Relaxed crystal structures

ScMo (Pmma), relaxed in r2SCAN:
{"group": "Pmma", "cell": {"a": 4.589, "b": 2.832, "c": 5.734}, "sites": [["Mo", "2e", 0.25, 0, 0.1192], ["Sc", "2f", 0.25, 0.5, 0.6522]]}
